Relaxed surfaces of NaMnInF6 (P42nm)

Miller indices refer to the conventional cell with roughly a = 5.1 Å, c = 10.2 Å. A slab's termination, or an adsorbate's site, needn't be the most stable one. Unless it was free, the lattice is the bulk crystal's, which may come from another functional.

A (110) slab (72 F, 12 In, 12 Mn and 12 Na atoms), relaxed in r2SCAN+U:
108
Lattice="10.022 0 0 0 14.0869 0 0 0 24.7447" pbc="T T F"
F 8.232 3.323 7.503
F 8.232 10.366 7.503
F 4.964 3.491 7.587
F 4.964 10.535 7.587
F 1.795 2.236 7.829
F 1.795 9.279 7.829
F 0.129 6.101 8.422
F 0.129 13.145 8.422
F 2.942 5.819 8.501
F 2.942 12.862 8.501
F 6.887 5.652 8.576
F 6.887 12.695 8.576
Na 0.007 3.613 8.737
Na 0.007 10.656 8.737
In 6.692 3.513 8.772
In 6.692 10.557 8.772
In 1.691 0.423 8.94
F 6.738 1.377 8.915
Mn 3.338 3.455 8.854
Na 5.013 6.846 8.881
In 1.691 7.466 8.94
F 6.738 8.421 8.915
Mn 3.338 10.498 8.854
Na 5.013 13.889 8.881
Mn 8.347 0.041 8.98
Mn 8.347 7.084 8.98
F 3.528 1.369 9.385
F 9.876 1.39 9.387
F 3.528 8.413 9.385
F 9.876 8.434 9.387
F 5.081 3.788 10.112
F 5.081 10.831 10.112
F 1.785 3.644 10.263
F 8.158 3.731 10.276
F 1.785 10.687 10.263
F 8.158 10.774 10.276
F 8.189 6.805 11.005
F 1.734 6.96 10.954
F 8.189 13.848 11.005
F 1.734 14.003 10.954
F 5.03 6.771 11.095
F 5.03 13.814 11.095
F 6.76 2.066 12.115
F 6.76 9.11 12.115
F 3.18 2.115 12.287
F 0.023 2.23 12.337
F 3.18 9.158 12.287
F 0.023 9.273 12.337
Mn 3.315 0.002 12.37
In 6.641 0 12.372
Na 10.006 0.001 12.373
In 1.653 3.523 12.373
Na 5.015 3.523 12.371
Mn 8.308 3.522 12.372
F 0.023 4.816 12.408
Mn 3.315 7.045 12.37
In 6.641 7.044 12.372
Na 10.006 7.045 12.373
In 1.653 10.567 12.373
Na 5.015 10.567 12.371
Mn 8.308 10.566 12.372
F 0.023 11.859 12.408
F 3.18 4.932 12.458
F 3.18 11.975 12.458
F 6.76 4.978 12.632
F 6.76 12.022 12.632
F 5.029 0.273 13.649
F 5.029 7.316 13.649
F 8.189 0.24 13.741
F 8.189 7.283 13.741
F 1.736 0.083 13.792
F 1.736 7.126 13.792
F 8.158 3.313 14.468
F 1.786 3.402 14.482
F 1.786 10.445 14.482
F 8.158 10.356 14.468
F 5.08 3.256 14.632
F 5.08 10.3 14.632
F 3.53 5.673 15.366
F 9.876 5.651 15.357
F 3.53 12.717 15.366
F 9.876 12.695 15.357
F 6.736 5.666 15.83
In 1.691 6.618 15.804
Mn 8.347 7 15.765
F 6.736 12.709 15.83
In 1.691 13.662 15.804
Mn 8.347 14.044 15.765
Na 5.013 0.2 15.862
Mn 3.338 3.587 15.891
Na 5.013 7.243 15.862
Mn 3.338 10.63 15.891
Na 0.006 3.429 16.007
In 6.691 3.53 15.971
Na 0.006 10.472 16.007
In 6.691 10.573 15.971
F 2.94 1.224 16.244
F 6.888 1.392 16.169
F 2.94 8.268 16.244
F 6.888 8.435 16.169
F 0.128 0.94 16.324
F 0.128 7.983 16.324
F 1.793 4.805 16.916
F 1.793 11.848 16.916
F 4.964 3.548 17.158
F 8.231 3.723 17.24
F 4.964 10.591 17.158
F 8.231 10.766 17.24

A (100) slab (48 F, 8 In, 8 Mn and 8 Na atoms), relaxed in r2SCAN+U:
72
Lattice="4.9805 0 0 0 10.022 0 0 0 34.289" pbc="T T F"
F 4.308 1.918 7.31
F 4.203 8.154 7.373
F 4.033 4.963 7.568
Na 4.943 9.994 8.204
Mn 4.882 6.699 8.414
In 4.89 3.373 8.517
F 1.044 4.982 9.176
F 1.154 1.91 9.311
F 1.127 8.217 9.342
F 3.555 6.766 10.036
F 3.462 10.014 10.01
F 3.552 3.271 10.071
Mn 2.464 1.664 10.945
In 2.5 8.358 10.877
Na 2.412 5.025 10.964
F 1.511 9.982 11.77
F 1.364 3.237 11.882
F 1.422 6.856 11.875
F 3.892 8.284 12.427
F 3.899 1.8 12.48
F 3.99 4.987 12.535
Na 4.968 0 13.408
In 4.94 3.347 13.42
Mn 4.948 6.712 13.394
F 0.928 4.991 14.278
F 1.01 1.819 14.376
F 1.016 8.263 14.405
F 3.513 3.258 14.929
F 3.493 6.824 14.923
F 3.409 9.997 15.007
Mn 2.464 1.686 15.904
Na 2.458 5.017 15.899
In 2.465 8.356 15.897
F 1.522 9.995 16.793
F 1.414 3.252 16.888
F 1.439 6.822 16.872
F 3.929 1.811 17.416
F 3.904 8.262 17.401
F 4.012 4.983 17.495
Na 4.948 0.005 18.39
In 4.956 3.344 18.392
Mn 4.953 6.695 18.385
F 0.918 4.985 19.282
F 1.003 1.811 19.365
F 1.022 8.267 19.36
F 3.506 3.249 19.885
F 3.5 6.826 19.913
F 3.418 9.998 20.011
Mn 2.457 1.697 20.894
Na 2.477 5.007 20.881
In 2.449 8.354 20.869
F 1.409 6.806 21.808
F 1.499 9.993 21.754
F 1.4 3.268 21.861
F 3.911 1.839 22.414
F 3.854 8.243 22.407
F 4.001 4.965 22.519
Na 4.902 0.008 23.325
Mn 4.954 6.669 23.344
In 0.009 3.341 23.412
F 1.061 8.276 24.218
F 1.065 1.749 24.252
F 0.971 4.997 24.279
F 3.617 3.198 24.947
F 3.644 6.914 24.978
F 3.534 9.985 25.113
In 2.399 8.375 25.772
Mn 2.391 1.68 25.875
Na 2.452 4.973 26.085
F 1.542 9.966 26.721
F 1.711 3.134 26.916
F 1.817 6.92 26.979

A (211) slab (120 F, 20 In, 20 Mn and 20 Na atoms), relaxed in r2SCAN+U with the first 74 atoms held:
180
Lattice="11.1366 0 0 2.2273 20.5331 0 0 0 26.7186" pbc="T T F"
F 8.791 8.03 11.188
F 4.336 18.296 11.188
F 2.683 9.756 11.41
F 9.365 20.022 11.41
F 10.726 2.77 11.759
F 4.708 4.534 11.805
F 6.271 13.036 11.759
F 11.39 14.801 11.805
F 1.999 0.852 11.912
Na 3.341 2.716 11.868
Na 6.682 7.849 11.868
F 8.681 11.119 11.912
Na 10.023 12.982 11.868
Na 2.227 18.116 11.868
F 7.093 2.718 11.99
F 2.638 12.985 11.99
F 10.689 5.891 12.339
F 6.235 16.157 12.339
Mn 11.137 0.83 12.59
Mn 3.341 5.963 12.59
F 4.573 7.725 12.56
Mn 6.682 11.097 12.59
Mn 10.023 16.23 12.59
F 11.255 17.991 12.56
F 1.974 4.337 12.695
F 8.656 14.603 12.695
F 7.129 5.792 12.786
F 2.675 16.058 12.786
F 10.681 9.382 13.09
F 6.226 19.649 13.09
F 9.138 0.563 13.213
F 4.683 10.83 13.213
In 11.137 4.103 13.317
In 3.341 9.236 13.317
In 6.682 14.37 13.317
In 10.023 19.503 13.317
F 2.109 7.546 13.362
F 8.791 17.813 13.362
F 7.138 9.272 13.584
F 2.683 19.539 13.584
F 4.044 2.286 13.933
F 10.726 12.553 13.933
Na 7.796 2.233 14.042
F 9.162 4.051 13.98
Na 11.137 7.366 14.042
Na 3.341 12.499 14.042
F 4.708 14.318 13.98
Na 6.682 17.633 14.042
F 6.453 0.369 14.086
F 1.999 10.636 14.086
F 0.411 2.235 14.164
F 7.093 12.502 14.164
F 4.007 5.408 14.513
F 10.689 15.674 14.513
F 9.028 7.241 14.735
F 4.573 17.508 14.735
Mn 4.455 0.347 14.764
Mn 7.796 5.48 14.764
Mn 11.137 10.613 14.764
Mn 3.341 15.747 14.764
F 6.429 3.854 14.869
F 1.974 14.12 14.869
F 11.584 5.308 14.96
F 7.129 15.575 14.96
F 3.999 8.899 15.264
F 10.681 19.166 15.264
F 2.456 0.08 15.387
F 9.138 10.347 15.387
In 4.455 3.62 15.491
F 6.564 7.063 15.536
In 7.796 8.753 15.491
In 11.137 13.886 15.491
F 2.109 17.33 15.536
In 3.341 19.02 15.491
F 1.703 3.412 7.577
F 8.386 13.68 7.576
F 5.553 8.582 7.828
F 12.235 18.85 7.828
F 2.64 6.774 8.051
F 9.323 17.041 8.05
F 10.832 1.231 8.438
F 6.379 11.495 8.438
F 4.222 4.831 8.625
Mn 4.824 6.784 8.622
F 10.904 15.098 8.624
Mn 11.506 17.051 8.622
Mn 1.661 1.673 8.667
F 2.982 10.233 8.741
Mn 8.345 11.941 8.665
F 9.663 20.5 8.741
In 2.171 4.942 8.951
In 8.853 15.209 8.95
F 2.586 0.04 9.249
In 5.014 10.032 9.244
F 9.269 10.307 9.249
In 11.696 20.299 9.244
F 11.239 5.217 9.287
F 6.784 15.484 9.286
F 6.463 3.227 9.575
F 2.008 13.493 9.575
Na 9.979 3.271 9.734
Na 5.524 13.538 9.734
Na 2.144 8.29 9.756
Na 8.826 18.557 9.756
F 2.108 3.126 10.048
F 6.295 6.292 10.012
F 4.329 8.199 9.996
F 8.791 13.393 10.047
F 1.84 16.558 10.012
F 11.011 18.467 9.996
F 8.846 1.498 10.197
F 11.149 8.22 10.213
F 4.391 11.765 10.195
F 6.694 18.487 10.213
Mn 6.752 1.332 10.422
F 8.673 4.932 10.424
Mn 2.298 11.599 10.422
F 4.219 15.198 10.424
Mn 10.028 6.469 10.537
Mn 5.573 16.735 10.537
F 2.468 6.132 10.624
F 9.149 16.399 10.624
F 4.695 0.997 10.816
F 6.407 9.898 10.777
F 11.378 11.263 10.817
F 13.09 20.165 10.776
In 6.686 4.571 11.16
In 10.007 9.729 11.174
In 2.231 14.838 11.16
In 5.552 19.996 11.174
F 11.575 8.769 15.708
F 7.12 19.036 15.708
F 8.815 1.996 16.007
F 4.36 12.262 16.007
F 2.41 3.537 16.09
F 9.092 13.803 16.091
F 6.404 10.125 16.218
F 13.086 20.392 16.218
Na 1.016 1.734 16.306
Na 7.698 12.001 16.306
F 4.641 1.729 16.368
F 2.377 6.722 16.378
F 11.322 11.995 16.368
F 9.059 16.988 16.378
Na 4.571 6.872 16.46
Na 11.253 17.139 16.46
F 8.645 5.003 16.586
F 4.19 15.27 16.586
Mn 8.86 0.041 16.929
F 6.777 0.09 16.865
Mn 1.21 5.07 16.865
Mn 4.406 10.307 16.929
F 2.322 10.357 16.865
Mn 7.892 15.337 16.865
F 4.706 4.771 17.118
F 11.389 15.037 17.118
F 11.082 3.49 17.195
F 6.628 13.757 17.195
F 8.427 8.31 17.353
In 1.656 8.411 17.404
F 3.972 18.577 17.353
In 8.338 18.678 17.404
In 9.004 3.241 17.756
In 4.549 13.507 17.756
F 11.57 6.697 17.937
F 3.708 8.47 17.93
F 7.116 16.963 17.937
F 10.39 18.737 17.93
F 7.074 2.89 18.216
F 2.619 13.157 18.217
Na 9.325 6.573 18.287
Na 4.87 16.84 18.287
Na 5.636 1.328 18.353
F 9.534 1.311 18.408
F 5.079 11.577 18.409
Na 12.318 11.594 18.353
F 11.868 9.449 18.843
F 7.413 19.716 18.843
F 9.44 4.588 19.189
F 4.986 14.854 19.189

A (111) slab (96 F, 16 In, 16 Mn and 16 Na atoms), relaxed in r2SCAN+U with the first 54 atoms held:
144
Lattice="11.1913 0 0 -4.4329 13.3712 0 0 0 27.8254" pbc="T T F"
F 2.286 2.276 11.59
In 1.547 4.223 11.559
F 0.976 6.226 11.59
F 0.069 8.961 11.59
In -0.669 10.909 11.559
F -1.24 12.912 11.59
F 6.572 5.889 11.892
F 4.355 12.575 11.892
Mn 4.141 1.373 12.109
Mn 1.924 8.058 12.109
F -0.33 3.601 12.241
F -2.546 10.287 12.241
F 6.083 0.649 12.677
F 5.266 3.114 12.677
Na 4.541 5.216 12.667
F 3.867 7.334 12.677
F 3.05 9.8 12.677
Na 2.324 11.901 12.667
F 0.488 0.162 13.113
F -1.729 6.847 13.113
In 7.143 2.368 13.221
In 4.927 9.054 13.221
F 2.475 4.531 13.403
F 0.259 11.216 13.403
F 8.961 1.48 13.729
F 8.071 4.166 13.729
F 6.745 8.166 13.729
F 5.854 10.852 13.729
Mn 7.52 6.203 13.77
Mn 5.303 12.889 13.77
F 3.366 1.116 14.055
F 1.149 7.801 14.055
Na -1.055 3.361 14.329
Na -3.271 10.046 14.329
F 5.665 5.588 14.611
F 3.449 12.274 14.611
In 1.547 0.513 14.882
F 0.976 2.516 14.913
F 0.069 5.251 14.913
In -0.669 7.199 14.882
F -1.24 9.202 14.913
F -2.147 11.937 14.913
F 6.572 2.179 15.215
F 4.355 8.864 15.215
Mn 1.924 4.348 15.432
Mn -0.292 11.034 15.432
F 8.645 6.576 15.563
F 6.429 13.262 15.563
Na 4.541 1.505 15.99
F 3.867 3.624 15.999
F 3.05 6.089 15.999
Na 2.324 8.191 15.99
F 1.65 10.31 15.999
F 0.833 12.775 15.999
F 5.561 1.891 7.322
F 3.344 8.577 7.322
F 2.551 5.992 8.118
F 8.099 6.106 8.083
F 0.335 12.678 8.117
F 5.883 12.791 8.083
Na -1.118 5.117 8.18
Na -3.334 11.802 8.18
In 4.001 1.221 8.354
F 3.308 3.171 8.368
In 1.785 7.907 8.355
F 1.092 9.857 8.369
F 9.039 3.191 8.626
F 6.822 9.877 8.626
F 2.199 0.393 8.716
F -0.018 7.079 8.716
Na 7.06 2.281 8.943
Mn 4.143 4.977 8.883
Na 4.843 8.967 8.943
Mn 1.927 11.663 8.883
F 7.516 0.057 9.273
F 5.299 6.743 9.274
F 6.052 4.276 9.415
F 3.836 10.962 9.415
F 0.463 4.002 9.805
F -1.754 10.688 9.805
In 7.189 6.006 9.863
In 4.973 12.692 9.864
F 4.888 1.499 10.192
F 2.671 8.185 10.193
F 10.285 1.127 10.5
Mn 9.745 3.147 10.482
F 9.029 5.195 10.539
F 8.069 7.813 10.5
Mn 7.529 9.833 10.482
F 6.813 11.881 10.539
F 3.38 4.838 10.808
F 1.164 11.524 10.808
Na 1.203 0.413 10.862
Na -1.013 7.098 10.862
F 7.86 2.584 11.306
F 5.643 9.27 11.306
F 9.533 3.164 16.484
In 4.92 5.341 16.49
F 7.317 9.849 16.484
In 2.703 12.027 16.49
F 2.526 0.838 16.744
F 0.309 7.523 16.744
Mn 7.599 2.519 17.01
Mn 5.382 9.205 17.009
F 8.01 0.425 17.165
F 6.676 4.444 17.167
F 5.794 7.11 17.165
F 4.459 11.13 17.167
F 1.1 4.076 17.382
F -1.116 10.762 17.382
Na 7.925 6.336 17.728
Na 5.708 13.022 17.728
F 5.696 1.887 17.943
F 3.48 8.573 17.943
F 0.114 1.517 18.334
In -0.706 3.477 18.332
F -1.218 5.538 18.337
F -2.102 8.203 18.333
In -2.923 10.162 18.332
F -3.434 12.224 18.337
F 4.219 5.111 18.509
F 2.002 11.796 18.509
Mn 1.926 0.64 18.675
Mn -0.291 7.326 18.675
F 8.573 2.841 18.851
F 6.357 9.527 18.851
Na 2.208 4.445 19.274
Na -0.008 11.13 19.274
F 3.008 2.327 19.487
F 1.584 6.621 19.491
F 0.792 9.012 19.487
F -0.632 13.307 19.491
In 4.955 1.645 19.796
F 7.219 6.103 19.821
In 2.739 8.331 19.795
F 5.003 12.789 19.821
F 0.28 3.802 20.056
Mn 5.46 5.523 20.067
F -1.936 10.488 20.056
Mn 3.243 12.209 20.066
F 6.32 0.377 20.648
F 5.29 3.478 20.648
F 4.104 7.062 20.648
F 3.074 10.164 20.647
